Relaxed structures: R-3m Sr3V2O8(01-12) on P-4m2 Si3Ge(112) [diamond structure (110)]

1 cell of Sr3V2O8(01-12) on 1 of Si3Ge(112), with [2-1-10] along [1-10]; the film is strained by +4.2% and −1.9% in the plane and −1.0% along its normal. The learned potential PET-MAD placed the film on the substrate, for up to three pairs of terminations. DFT then relaxed up to 6 Å on each side of the interface, with the rest of the substrate held and the rest of the film rigid, and the same atoms of each slab alone.

The interface (12 Ge, 4 H, 40 O, 36 Si, 15 Sr and 10 V atoms), relaxed in r2SCAN+rVV10:
117
Lattice="5.4703 0 0 0 7.7543 0 0 0 60.48" pbc="T T F"
H 3.58 1.839 7.529
H 0.528 3.796 7.515
H 3.625 5.804 7.499
H 0.485 7.722 7.542
Si 1.407 3.798 8.723
Ge 2.717 5.775 8.739
Si 2.723 1.865 8.756
Si 1.353 7.719 8.758
Si 4.115 1.853 10.643
Ge 0.006 3.818 10.651
Si 4.096 5.774 10.678
Si 5.467 7.686 10.67
Ge 2.735 1.874 12.594
Si 1.366 3.836 12.617
Si 2.737 5.747 12.599
Si 1.374 7.663 12.575
Si 0 3.805 14.531
Si 4.103 5.724 14.512
Ge 0 7.682 14.531
Si 4.103 1.885 14.55
Si 2.735 1.875 16.47
Si 1.368 3.794 16.451
Ge 2.735 5.752 16.47
Si 1.368 7.71 16.489
Si 4.103 1.865 18.389
Ge 0 3.823 18.408
Si 4.103 5.781 18.427
Si 0 7.7 18.408
Ge 2.735 1.893 20.347
Si 2.735 5.77 20.347
Si 1.368 7.69 20.328
Si 1.368 3.851 20.366
Si 4.103 1.922 22.305
Si 0 3.841 22.285
Si 4.103 5.76 22.266
Ge 0 7.718 22.285
Si 2.735 1.911 24.224
Si 1.368 3.831 24.205
Ge 2.735 5.789 24.224
Si 1.368 7.746 24.243
Ge 5.452 3.845 26.144
Si 4.097 1.872 26.173
Si 4.096 5.823 26.201
Si 0.008 7.727 26.16
Si 1.421 3.846 28.038
Ge 2.716 1.872 28.146
Si 2.694 5.82 28.12
Si 1.275 7.72 28.142
Si 0.157 3.8 29.947
Si 4.25 5.715 29.9
Si 4.152 2 30.065
Ge 0.045 0.061 30.2
O 3.532 5.305 31.436
O 3.451 2.308 31.643
Sr 1.191 5.781 32.066
V 3.803 3.862 32.481
Sr 1.254 1.704 33.42
O 2.553 7.312 33.374
O 5.18 3.943 33.48
O 2.518 4.029 33.595
O 5.402 7.232 33.604
V 3.902 7.437 34.384
O 3.829 1.223 35.116
Sr 1.132 5.617 35.383
O 3.804 6.149 35.524
O 1.109 2.844 35.794
Sr 3.859 3.476 36.008
O 1.112 0.051 36.423
V 1.112 1.634 37.033
O 2.489 5.041 37.627
O 5.204 5.041 37.627
Sr 3.849 7.31 37.826
O 2.491 1.82 38.033
O 5.203 1.823 38.033
V 1.111 5.226 38.629
O 1.112 6.757 39.373
Sr 3.847 3.402 39.604
O 1.11 4 39.819
O 3.847 0.679 40.153
Sr 1.112 1.278 40.375
O 3.844 5.676 40.612
V 3.847 7.212 41.347
O 2.468 2.864 41.941
O 5.224 2.863 41.941
Sr 1.113 5.132 42.14
O 2.468 7.4 42.347
O 5.226 7.397 42.347
V 3.847 3.048 42.943
O 3.847 4.58 43.687
Sr 1.112 1.224 43.917
O 3.845 1.823 44.133
O 1.112 6.256 44.467
Sr 3.847 6.855 44.688
O 1.109 3.499 44.926
V 1.112 5.034 45.661
O 2.489 0.686 46.255
O 5.204 0.687 46.255
Sr 3.849 2.955 46.454
O 2.491 5.22 46.661
O 5.203 5.223 46.661
V 1.111 0.871 47.257
O 1.136 2.419 47.949
Sr 3.864 6.797 48.255
O 1.049 7.375 48.439
O 4.011 4.062 48.81
Sr 1.149 4.648 48.946
O 3.775 1.304 49.277
V 3.884 2.845 50.02
O 2.592 6.135 50.427
Sr 1.31 0.792 50.663
O 2.415 3.141 50.834
O 5.275 2.972 51.001
O 5.342 6.432 51.132
V 3.688 6.512 51.726
O 3.192 0.279 52.217
Sr 1.12 4.638 52.303
O 3.432 5.348 52.93

The strained slab of R-3m Sr3V2O8(01-12) alone (40 O, 15 Sr and 10 V atoms), relaxed in r2SCAN+rVV10:
65
Lattice="5.4703 0 0 0 7.7543 0 0 0 35.84" pbc="T T F"
O 4.272 4.925 7.138
Sr 1.091 5.654 7.756
O 4.482 2.245 7.866
V 4 3.773 8.348
O 2.346 3.865 8.938
O 2.404 7.315 9.065
O 5.269 7.152 9.236
Sr 0.917 1.742 9.419
O 5.095 4.153 9.646
V 3.797 7.44 10.048
O 3.897 1.225 10.799
Sr 1.062 5.655 11.121
O 3.671 6.221 11.257
O 1.16 2.921 11.632
Sr 3.821 3.498 11.807
O 1.076 0.129 12.116
V 1.098 1.673 12.815
O 2.476 5.079 13.408
O 5.19 5.08 13.408
Sr 3.835 7.348 13.608
O 2.477 1.859 13.815
O 5.19 1.862 13.814
V 1.098 5.264 14.41
O 1.098 6.796 15.154
Sr 3.834 3.44 15.385
O 1.096 4.039 15.6
O 3.834 0.718 15.935
Sr 1.099 1.316 16.156
O 3.831 5.715 16.393
V 3.833 7.25 17.129
O 2.455 2.903 17.722
O 5.211 2.902 17.722
Sr 1.1 5.171 17.922
O 2.454 7.439 18.128
O 5.213 7.436 18.129
V 3.833 3.087 18.724
O 3.833 4.618 19.468
Sr 1.099 1.263 19.699
O 3.832 1.862 19.914
O 1.099 6.295 20.249
Sr 3.834 6.894 20.47
O 1.096 3.538 20.707
V 1.098 5.073 21.443
O 2.476 0.725 22.036
O 5.19 0.726 22.036
Sr 3.835 2.994 22.236
O 2.477 5.259 22.443
O 5.19 5.262 22.442
V 1.098 0.91 23.038
O 1.123 2.458 23.73
Sr 3.851 6.836 24.036
O 1.036 7.414 24.221
O 3.997 4.1 24.591
Sr 1.135 4.687 24.727
O 3.761 1.343 25.058
V 3.87 2.884 25.802
O 2.578 6.174 26.208
Sr 1.296 0.831 26.444
O 2.401 3.18 26.616
O 5.262 3.011 26.782
O 5.329 6.47 26.913
V 3.675 6.55 27.507
O 3.179 0.318 27.998
Sr 1.106 4.677 28.084
O 3.418 5.387 28.712
